Relaxed structures: P-3m1 La2O3(01-11) on Pna21 CdP2(100)

3 cells of La2O3(01-11) on 3 of CdP2(100), with [1-213] along [01-1]; the film is strained by +3.4% and −1.1% in the plane and −0.6% along its normal. The learned potential PET-MAD placed the film on the substrate, for up to three pairs of terminations. DFT then relaxed up to 6 Å on each side of the interface, with the rest of the substrate held and the rest of the film rigid, and the same atoms of each slab alone.

The interface (24 Cd, 42 La, 63 O and 48 P atoms), relaxed in r2SCAN+rVV10:
177
Lattice="5.1701 5.4024 0 -10.3401 5.4024 0 0 0 53.76" pbc="T T F"
P -0.648 2.498 7.447
P -5.818 7.901 7.447
P -0.648 7.901 7.447
Cd -7.545 6.047 7.733
Cd -2.375 6.047 7.733
Cd 2.795 6.047 7.733
P -6.929 3.843 8.74
P -1.759 3.843 8.74
P 3.411 3.843 8.74
P 0.71 1.497 8.892
P -4.46 6.899 8.892
P 0.71 6.899 8.892
P -3.382 3.017 9.998
P 1.788 3.017 9.998
P -3.382 8.42 9.998
Cd -5.156 4.845 10.338
Cd 0.014 4.845 10.338
Cd -5.156 10.248 10.338
Cd -2.582 2.16 12.231
Cd -7.752 7.562 12.231
Cd -2.582 7.562 12.231
P -5.965 5.72 12.566
P -0.795 5.72 12.566
P 4.375 5.72 12.566
P -6.983 4.176 13.69
P -1.813 4.176 13.69
P 3.357 4.176 13.69
P 0.772 1.226 13.814
P -4.398 6.628 13.814
P 0.772 6.628 13.814
P -8.55 5.085 14.938
P -3.38 5.085 14.938
P 1.79 5.085 14.938
Cd -5.167 3.242 15.273
Cd 0.003 3.242 15.273
Cd -5.167 8.645 15.273
Cd -7.752 5.943 17.191
Cd -2.582 5.944 17.191
Cd 2.588 5.944 17.191
P -0.795 2.384 17.526
P -5.965 7.786 17.526
P -0.795 7.786 17.526
P -6.983 3.927 18.65
P -1.813 3.927 18.65
P 3.357 3.927 18.65
P 0.772 1.475 18.774
P -4.398 6.878 18.774
P 0.772 6.878 18.774
P -3.38 3.019 19.898
P 1.79 3.019 19.898
P -3.38 8.421 19.898
Cd -5.167 4.861 20.233
Cd 0.003 4.861 20.233
Cd -5.167 10.264 20.233
Cd -2.568 7.531 22.092
Cd -2.594 2.062 22.151
Cd -7.806 7.657 22.223
P -0.762 5.764 22.437
P -5.916 5.899 22.403
P 4.323 5.582 22.587
P -7.003 4.26 23.32
P -1.869 4.23 23.457
P 0.756 1.152 23.768
P 0.759 6.604 23.814
P -4.346 6.704 23.77
P 3.295 4.136 23.877
Cd -5.124 3.481 24.784
P -8.304 5.152 24.82
P -3.216 5.215 24.872
Cd -0.172 3.184 25.027
P 1.703 5.155 25.116
Cd -4.999 8.692 25.309
O -1.489 2.63 26.807
O -5.247 3.918 26.994
O -8.707 6.024 27.484
La -0.554 0.578 27.62
La -3.771 2.25 27.582
La -7.464 4.077 27.642
O -5.039 8.569 27.626
La -4.122 6.042 27.959
La -0.679 4.469 28.19
O 1.887 5.034 28.225
O -1.807 6.786 28.168
La -7.649 7.917 28.236
O -2.96 4.146 28.738
O -6.293 5.996 28.774
O 0.376 2.521 28.873
O 0.894 7.317 29.829
O 4.364 5.466 29.876
O -2.591 9.132 29.91
La -1.399 7.167 30.546
La 2.066 5.388 30.556
La -4.809 8.944 30.575
O -7.466 8.122 30.715
O -0.642 4.627 30.772
O -4.028 6.385 30.82
La 0.17 1.987 31.103
La -3.276 3.818 31.065
La -6.693 5.596 31.07
O -2.078 1.903 31.752
O -5.516 3.692 31.754
O -8.973 5.471 31.763
O 1.783 4.923 32.861
O -1.664 6.723 32.861
O -5.11 8.524 32.861
La -0.485 4.798 33.516
La -3.931 6.598 33.516
La -7.378 8.399 33.516
O 0.296 2.21 33.786
O -3.151 4.011 33.786
O -6.597 5.811 33.786
La -2.374 1.42 34.05
La -5.82 3.221 34.05
La -9.267 5.021 34.05
O 3.978 4.9 34.708
O 0.531 6.701 34.708
O -2.915 8.502 34.708
O -0.761 4.322 35.811
O -4.208 6.123 35.811
O -7.655 7.923 35.811
La 0.418 2.396 36.465
La -3.029 4.197 36.465
La -6.476 5.997 36.465
O -2.248 1.609 36.735
O -5.695 3.409 36.735
O -9.142 5.21 36.735
La 3.699 4.42 36.999
La 0.252 6.221 36.999
La -3.195 8.022 36.999
O 1.434 4.299 37.657
O -2.013 6.1 37.657
O -5.46 7.901 37.657
O 0.141 1.92 38.76
O -3.306 3.721 38.76
O -6.752 5.522 38.76
La -2.127 1.795 39.414
La -5.573 3.596 39.414
La -9.02 5.396 39.414
O 3.824 4.609 39.684
O 0.377 6.41 39.684
O -3.069 8.211 39.684
La 1.154 3.819 39.949
La -2.292 5.62 39.949
La -5.739 7.421 39.949
O -1.111 3.698 40.607
O -4.558 5.499 40.607
O -8.004 7.3 40.607
O -2.404 1.359 41.696
O -5.85 3.16 41.696
O -9.297 4.96 41.696
La 3.962 4.846 42.326
La 0.515 6.647 42.326
La -2.932 8.448 42.326
O 1.295 4.079 42.705
O -2.152 5.88 42.705
O -5.599 7.681 42.705
La -1.388 3.271 42.925
La -4.835 5.072 42.925
La -8.281 6.872 42.925
O -0.212 1.32 43.556
O -3.659 3.121 43.556
O -7.106 4.922 43.556
O 3.687 4.47 44.604
O 0.24 6.271 44.604
O -3.207 8.072 44.604
La 1.428 4.334 45.222
La -2.019 6.135 45.222
La -5.466 7.935 45.222
O -1.106 3.687 45.348
O -4.553 5.487 45.348
O -8 7.288 45.348
La -0.529 0.895 45.818
La -3.976 2.695 45.818
La -7.423 4.496 45.818
O 2.411 6.219 46.388
O -1.036 8.02 46.388
O -4.483 9.821 46.388

The strained slab of P-3m1 La2O3(01-11) alone (42 La and 63 O atoms), relaxed in r2SCAN+rVV10:
105
Lattice="5.1701 5.4024 0 -10.3401 5.4024 0 0 0 33.6" pbc="T T F"
O -1.707 2.466 7.103
O -5.156 4.263 7.106
O -8.601 6.067 7.103
La -0.482 0.591 7.707
La -3.929 2.387 7.708
La -7.377 4.189 7.708
O 1.797 5.026 8.154
O -1.65 6.82 8.156
O -5.095 8.619 8.155
La -0.718 4.362 8.264
La -4.165 6.16 8.265
La -7.61 7.96 8.263
O 0.471 2.434 8.901
O -2.977 4.232 8.902
O -6.425 6.034 8.902
O 4.346 5.556 9.963
O 0.899 7.356 9.965
O -2.547 9.156 9.965
La 2.074 5.406 10.596
La -1.373 7.208 10.597
La -4.82 9.008 10.597
O -0.596 4.598 10.814
O -4.044 6.399 10.813
O -7.488 8.2 10.813
La 0.183 2.036 11.184
La -3.263 3.836 11.185
La -6.71 5.637 11.185
O -2.068 1.926 11.836
O -5.516 3.728 11.836
O -8.962 5.529 11.836
O 1.795 4.968 12.927
O -1.652 6.769 12.927
O -5.098 8.57 12.927
La -0.472 4.843 13.582
La -3.919 6.644 13.582
La -7.366 8.444 13.582
O 0.308 2.255 13.851
O -3.139 4.056 13.851
O -6.585 5.856 13.851
La -2.361 1.465 14.116
La -5.808 3.266 14.116
La -9.255 5.067 14.116
O 3.99 4.945 14.774
O 0.543 6.746 14.774
O -2.903 8.547 14.774
O -0.749 4.367 15.877
O -4.196 6.168 15.877
O -7.643 7.969 15.877
La 0.43 2.441 16.531
La -3.017 4.242 16.531
La -6.463 6.043 16.531
O -2.236 1.654 16.801
O -5.683 3.455 16.801
O -9.13 5.256 16.801
La 3.711 4.466 17.065
La 0.264 6.266 17.065
La -3.183 8.067 17.065
O 1.446 4.345 17.723
O -2.001 6.145 17.723
O -5.448 7.946 17.723
O 0.153 1.965 18.826
O -3.294 3.766 18.826
O -6.74 5.567 18.826
La -2.115 1.84 19.48
La -5.561 3.641 19.48
La -9.008 5.442 19.48
O 3.836 4.655 19.75
O 0.389 6.455 19.75
O -3.057 8.256 19.75
La 1.166 3.865 20.014
La -2.28 5.665 20.014
La -5.727 7.466 20.014
O -1.099 3.744 20.673
O -4.545 5.544 20.673
O -7.992 7.345 20.673
O -2.392 1.404 21.762
O -5.838 3.205 21.762
O -9.285 5.006 21.762
La 3.974 4.892 22.392
La 0.527 6.692 22.392
La -2.92 8.493 22.392
O 1.307 4.124 22.771
O -2.14 5.925 22.771
O -5.587 7.726 22.771
La -1.376 3.316 22.991
La -4.823 5.117 22.991
La -8.269 6.918 22.991
O -0.2 1.366 23.622
O -3.647 3.167 23.622
O -7.094 4.967 23.622
O 3.699 4.515 24.67
O 0.252 6.316 24.67
O -3.195 8.117 24.67
La 1.44 4.379 25.288
La -2.007 6.18 25.288
La -5.454 7.981 25.288
O -1.094 3.732 25.414
O -4.541 5.533 25.414
O -7.987 7.334 25.414
La -0.517 0.94 25.884
La -3.964 2.741 25.884
La -7.411 4.542 25.884
O 2.423 6.265 26.453
O -1.024 8.065 26.453
O -4.471 9.866 26.453
